Relaxed structures: monolayer SnSe2 on Ag(110)

The learned potential PET-MAD placed the sheet on the contact. DFT then relaxed the sheet and the contact's outer planes.

The sheet on a slab of the contact (Ag84Se26Sn13), relaxed in r2SCAN+rVV10:
123
Lattice="-1.9081 9.9147 0 -15.2647 -6.6098 0 0 0 26.7626" pbc="T T F"
Ag -13.152 -5.312 7.089
Ag -8.927 -2.715 7.089
Ag -11.517 -1.534 7.089
Ag -14.106 -0.354 7.089
Ag -4.702 -0.118 7.089
Ag -7.292 1.062 7.089
Ag -9.881 2.243 7.089
Ag -0.477 2.479 7.089
Ag -12.471 3.423 7.089
Ag -3.067 3.659 7.089
Ag -5.656 4.839 7.089
Ag -8.246 6.02 7.089
Ag -1.431 7.436 7.089
Ag -4.021 8.616 7.089
Ag -11.04 -4.013 8.424
Ag -13.629 -2.833 8.424
Ag -6.815 -1.416 8.424
Ag -9.404 -0.236 8.424
Ag 0 0 8.424
Ag -11.994 0.944 8.424
Ag -2.59 1.18 8.424
Ag -14.583 2.125 8.424
Ag -5.179 2.361 8.424
Ag -7.769 3.541 8.424
Ag -10.358 4.721 8.424
Ag -0.954 4.957 8.424
Ag -3.544 6.138 8.424
Ag -6.133 7.318 8.424
Ag -13.152 -5.312 9.902
Ag -8.927 -2.715 9.902
Ag -11.517 -1.534 9.902
Ag -14.106 -0.354 9.902
Ag -4.702 -0.118 9.902
Ag -7.292 1.062 9.902
Ag -9.881 2.243 9.902
Ag -0.477 2.479 9.902
Ag -12.471 3.423 9.902
Ag -3.067 3.659 9.902
Ag -5.656 4.839 9.902
Ag -8.246 6.02 9.902
Ag -1.431 7.436 9.902
Ag -4.021 8.616 9.902
Ag -11.04 -4.013 11.336
Ag -13.629 -2.833 11.336
Ag -6.815 -1.416 11.336
Ag -9.404 -0.236 11.336
Ag 0 0 11.336
Ag -11.994 0.944 11.336
Ag -2.59 1.18 11.336
Ag -14.583 2.125 11.336
Ag -5.179 2.361 11.336
Ag -7.769 3.541 11.336
Ag -10.358 4.721 11.336
Ag -0.954 4.957 11.336
Ag -3.544 6.138 11.336
Ag -6.133 7.318 11.336
Ag -13.147 -5.318 12.802
Ag -8.944 -2.705 12.774
Ag -11.508 -1.544 12.786
Ag -14.122 -0.353 12.786
Ag -4.684 -0.123 12.762
Ag -16.682 0.843 12.798
Ag -7.304 1.061 12.777
Ag -9.864 2.232 12.773
Ag -0.479 2.472 12.789
Ag -12.49 3.437 12.78
Ag -3.049 3.675 12.776
Ag -5.66 4.839 12.786
Ag -8.225 6.003 12.766
Ag -4.014 8.621 12.786
Ag -10.34 4.712 14.046
Ag -13.611 -2.873 14.141
Ag -6.804 -1.414 14.052
Ag -11.966 0.916 14.066
Ag -5.184 2.39 14.084
Ag -0.006 0 14.216
Ag -2.621 1.179 14.18
Ag -7.776 3.504 14.246
Ag -0.964 4.968 14.217
Ag -3.56 6.188 14.158
Ag -6.156 7.294 14.191
Ag -10.997 -3.969 14.279
Ag -9.384 -0.231 14.27
Ag -14.543 2.155 14.264
Se -12.47 -5.072 16.298
Se -10.547 -1.764 16.29
Se -14.435 -1.704 16.344
Se -16.317 1.535 16.284
Se -8.657 1.596 16.319
Se -1.054 1.552 16.334
Se -2.957 4.796 16.329
Se -12.538 1.631 16.435
Se -6.789 4.905 16.378
Se -4.887 8.174 16.377
Se -6.759 -1.761 16.543
Se -4.853 1.495 16.453
Se -10.588 4.9 16.536
Sn -14.401 -6.201 18.017
Sn -12.501 -2.857 18.012
Sn -10.594 0.475 18.037
Sn -4.882 3.743 18.022
Sn -2.958 7.008 18.005
Sn -8.719 -2.792 18.116
Sn -2.902 0.447 18.108
Sn -14.406 0.474 18.079
Sn -6.807 0.485 18.074
Sn -12.523 3.812 18.114
Sn -8.662 3.785 18.114
Sn -1.012 3.75 18.064
Sn -6.73 7.079 18.146
Se -14.387 -3.987 19.589
Se -16.313 -0.659 19.608
Se -12.503 -0.655 19.598
Se -4.859 -0.608 19.646
Se -14.416 2.666 19.638
Se -10.602 2.67 19.634
Se -6.746 2.67 19.649
Se -2.947 2.67 19.609
Se -4.823 5.927 19.632
Se -2.92 9.212 19.609
Se -10.61 -3.91 19.657
Se -8.687 -0.6 19.658
Se -8.688 5.995 19.663

The sheet on a slab of the contact (Ag98Se26Sn13), relaxed in r2SCAN+rVV10:
137
Lattice="-1.9081 9.9147 0 -15.2647 -6.6098 0 0 0 28.2088" pbc="T T F"
Ag -11.04 -4.013 7.078
Ag -13.629 -2.833 7.078
Ag -6.815 -1.416 7.078
Ag -9.404 -0.236 7.078
Ag 0 0 7.078
Ag -11.994 0.944 7.078
Ag -2.59 1.18 7.078
Ag -14.583 2.125 7.078
Ag -5.179 2.361 7.078
Ag -7.769 3.541 7.078
Ag -10.358 4.721 7.078
Ag -0.954 4.957 7.078
Ag -3.544 6.138 7.078
Ag -6.133 7.318 7.078
Ag -13.152 -5.312 8.396
Ag -8.927 -2.715 8.396
Ag -11.517 -1.534 8.396
Ag -14.106 -0.354 8.396
Ag -4.702 -0.118 8.396
Ag -7.292 1.062 8.396
Ag -9.881 2.243 8.396
Ag -0.477 2.479 8.396
Ag -12.471 3.423 8.396
Ag -3.067 3.659 8.396
Ag -5.656 4.839 8.396
Ag -8.246 6.02 8.396
Ag -1.431 7.436 8.396
Ag -4.021 8.616 8.396
Ag -11.04 -4.013 9.913
Ag -13.629 -2.833 9.913
Ag -6.815 -1.416 9.913
Ag -9.404 -0.236 9.913
Ag 0 0 9.913
Ag -11.994 0.944 9.913
Ag -2.59 1.18 9.913
Ag -14.583 2.125 9.913
Ag -5.179 2.361 9.913
Ag -7.769 3.541 9.913
Ag -10.358 4.721 9.913
Ag -0.954 4.957 9.913
Ag -3.544 6.138 9.913
Ag -6.133 7.318 9.913
Ag -13.152 -5.312 11.308
Ag -8.927 -2.715 11.308
Ag -11.517 -1.534 11.308
Ag -14.106 -0.354 11.308
Ag -4.702 -0.118 11.308
Ag -7.292 1.062 11.308
Ag -9.881 2.243 11.308
Ag -0.477 2.479 11.308
Ag -12.471 3.423 11.308
Ag -3.067 3.659 11.308
Ag -5.656 4.839 11.308
Ag -8.246 6.02 11.308
Ag -1.431 7.436 11.308
Ag -4.021 8.616 11.308
Ag -11.04 -4.013 12.788
Ag -13.629 -2.833 12.788
Ag -6.815 -1.416 12.788
Ag -9.404 -0.236 12.788
Ag 0 0 12.788
Ag -11.994 0.944 12.788
Ag -2.59 1.18 12.788
Ag -14.583 2.125 12.788
Ag -5.179 2.361 12.788
Ag -7.769 3.541 12.788
Ag -10.358 4.721 12.788
Ag -0.954 4.957 12.788
Ag -3.544 6.138 12.788
Ag -6.133 7.318 12.788
Ag -13.148 -5.316 14.234
Ag -8.942 -2.709 14.199
Ag -11.505 -1.543 14.212
Ag -14.127 -0.355 14.216
Ag -4.684 -0.124 14.194
Ag -16.681 0.848 14.23
Ag -7.304 1.057 14.206
Ag -9.859 2.233 14.199
Ag -0.483 2.471 14.22
Ag -12.491 3.437 14.204
Ag -3.05 3.677 14.208
Ag -5.661 4.837 14.217
Ag -8.223 6.001 14.195
Ag -4.016 8.621 14.218
Ag -6.808 -1.421 15.505
Ag -11.964 0.918 15.509
Ag -5.188 2.385 15.537
Ag -10.339 4.708 15.496
Ag -13.607 -2.874 15.594
Ag -2.626 1.178 15.639
Ag -3.562 6.193 15.618
Ag -10.99 -3.964 15.743
Ag -9.383 -0.228 15.737
Ag -0.005 0 15.685
Ag -14.535 2.16 15.732
Ag -7.778 3.501 15.713
Ag -0.967 4.97 15.684
Ag -6.159 7.293 15.652
Se -12.455 -5.078 17.739
Se -10.522 -1.766 17.738
Se -16.318 1.537 17.725
Se -14.436 -1.7 17.785
Se -8.636 1.599 17.771
Se -1.052 1.564 17.781
Se -2.959 4.797 17.783
Se -6.778 4.911 17.832
Se -4.882 8.186 17.828
Se -4.853 1.498 17.91
Se -12.524 1.634 17.877
Se -6.756 -1.761 17.998
Se -10.578 4.901 17.987
Sn -14.404 -6.196 19.47
Sn -12.503 -2.855 19.456
Sn -14.402 0.479 19.522
Sn -10.594 0.477 19.481
Sn -6.8 0.487 19.533
Sn -4.876 3.749 19.479
Sn -1.008 3.755 19.519
Sn -2.956 7.016 19.458
Sn -8.713 -2.792 19.573
Sn -2.899 0.452 19.563
Sn -12.521 3.816 19.562
Sn -8.661 3.79 19.565
Sn -6.728 7.085 19.602
Se -14.388 -3.982 21.044
Se -12.503 -0.649 21.041
Se -10.609 -3.905 21.105
Se -16.31 -0.652 21.057
Se -8.689 -0.591 21.106
Se -4.859 -0.603 21.105
Se -14.411 2.669 21.085
Se -10.603 2.674 21.08
Se -6.744 2.679 21.101
Se -2.947 2.676 21.064
Se -4.819 5.935 21.086
Se -8.687 5.998 21.119
Se -2.922 9.217 21.066
